Relaxed structures from a DFT study of a free-standing (210) film of 16 cation layers cut from rock salt (Fm-3m) MgO; 2×1 cell, with 2 HF taken up on each face per 39 Å² cell

They can include metastable forms, forms that only their symmetry keeps from distorting, and reference structures, such as a clean host or a free molecule. Many lattices were held, and may come from another functional. Learned potentials proposed many of the starting structures, and made any amorphous part.

A film (4 F, 4 H, 32 Mg and 32 O atoms), relaxed in r2SCAN+rVV10:
72
Lattice="8.3737 0 0 2.0934 4.6811 0 0 0 29.7" pbc="T T F"
F 2.094 3.431 7.012
F 6.281 3.431 7.012
H 4.189 2.488 7.144
H 8.376 2.488 7.144
O 4.188 1.795 7.822
O 8.375 1.795 7.822
Mg 2.095 1.764 7.93
Mg 6.282 1.764 7.93
Mg 2.095 4.561 8.65
Mg 6.282 4.561 8.65
O 2.095 0.005 8.796
O 6.282 0.005 8.796
O 2.095 2.79 9.697
Mg 4.188 2.84 9.717
O 6.282 2.79 9.697
Mg 8.375 2.84 9.717
Mg 2.095 0.924 10.641
O 4.188 0.941 10.611
Mg 6.282 0.924 10.641
O 8.375 0.941 10.611
O 4.188 3.743 11.58
O 8.375 3.743 11.58
Mg 2.095 3.754 11.567
Mg 6.281 3.754 11.567
O 2.095 1.874 12.507
Mg 4.188 1.871 12.504
O 6.281 1.874 12.507
Mg 8.375 1.871 12.504
O 0.001 0.002 13.443
Mg 2.094 0.001 13.448
O 4.188 0.002 13.443
Mg 6.281 0.001 13.448
Mg 2.094 2.809 14.38
O 4.188 2.81 14.382
Mg 6.281 2.809 14.38
O 8.375 2.81 14.382
O 2.094 0.938 15.318
Mg 4.188 0.939 15.32
O 6.281 0.938 15.318
Mg 8.374 0.939 15.32
O 2.094 3.745 16.257
Mg 4.187 3.746 16.252
O 6.281 3.745 16.257
Mg 8.374 3.746 16.252
Mg 2.094 1.876 17.197
O 4.187 1.874 17.193
Mg 6.281 1.876 17.197
O 8.374 1.874 17.193
O 2.094 0.004 18.12
O 6.281 0.004 18.12
Mg 2.094 4.674 18.133
Mg 6.281 4.674 18.133
O 2.094 2.807 19.089
Mg 4.187 2.823 19.059
O 6.281 2.807 19.089
Mg 8.374 2.823 19.059
Mg 2.094 0.907 19.983
Mg 6.281 0.907 19.983
O 4.187 0.957 20.003
O 8.374 0.957 20.003
O 4.187 3.742 20.904
O 8.374 3.742 20.904
Mg 2.094 3.868 21.05
Mg 6.281 3.868 21.05
Mg 4.187 1.983 21.77
Mg 8.374 1.983 21.77
O 2.094 1.952 21.878
O 6.281 1.952 21.878
H 2.094 1.26 22.556
H 6.281 1.26 22.556
F 4.187 0.317 22.688
F 8.374 0.317 22.688

A film (4 F, 4 H, 32 Mg and 32 O atoms), relaxed in r2SCAN+rVV10:
72
Lattice="8.3737 0 0 2.0934 4.6811 0 0 0 30.5" pbc="T T F"
H 6.839 3.636 7.017
O 6.22 3.423 7.715
F 2.084 3.466 7.838
H 4.27 2.497 7.952
O 4.182 1.808 8.632
F 8.392 1.708 8.724
Mg 2.091 1.782 8.703
Mg 6.312 1.766 8.711
Mg 6.284 4.564 9.414
Mg 2.101 4.537 9.502
O 2.089 0.018 9.598
O 6.296 0.011 9.598
O 2.082 2.779 10.5
Mg 4.196 2.836 10.506
O 6.3 2.791 10.479
Mg 8.375 2.85 10.533
Mg 2.1 0.924 11.438
O 4.193 0.944 11.414
Mg 6.281 0.928 11.439
O 8.376 0.938 11.429
O 4.192 3.741 12.374
O 8.377 3.744 12.383
Mg 2.098 3.752 12.378
Mg 6.284 3.758 12.362
O 2.098 1.874 13.309
Mg 4.192 1.872 13.302
O 6.284 1.877 13.305
Mg 8.377 1.869 13.307
O 0.004 0.001 14.247
Mg 2.099 0.002 14.247
O 4.191 0.003 14.243
Mg 6.283 0.002 14.248
Mg 2.098 2.808 15.181
O 4.191 2.811 15.181
Mg 6.284 2.81 15.178
O 8.378 2.81 15.182
O 2.098 0.938 16.118
Mg 4.191 0.939 16.119
O 6.284 0.938 16.117
Mg 8.378 0.939 16.121
O 2.097 3.745 17.057
Mg 4.191 3.746 17.051
O 6.284 3.746 17.056
Mg 8.378 3.746 17.051
Mg 2.097 1.877 17.996
O 4.191 1.874 17.992
Mg 6.284 1.877 17.995
O 8.378 1.874 17.992
O 2.098 0.005 18.918
O 6.284 0.005 18.918
Mg 2.097 4.675 18.932
Mg 6.284 4.675 18.931
O 2.097 2.807 19.887
Mg 4.191 2.824 19.856
O 6.284 2.807 19.887
Mg 8.378 2.824 19.856
Mg 2.098 0.907 20.781
Mg 6.284 0.907 20.781
O 4.191 0.958 20.8
O 8.378 0.958 20.8
O 4.191 3.742 21.701
O 8.378 3.742 21.701
Mg 2.098 3.867 21.846
Mg 6.285 3.867 21.846
Mg 4.191 1.983 22.567
Mg 8.378 1.983 22.567
O 2.098 1.951 22.674
O 6.285 1.951 22.674
H 2.098 1.258 23.351
H 6.285 1.258 23.351
F 4.192 0.316 23.483
F 8.378 0.316 23.483
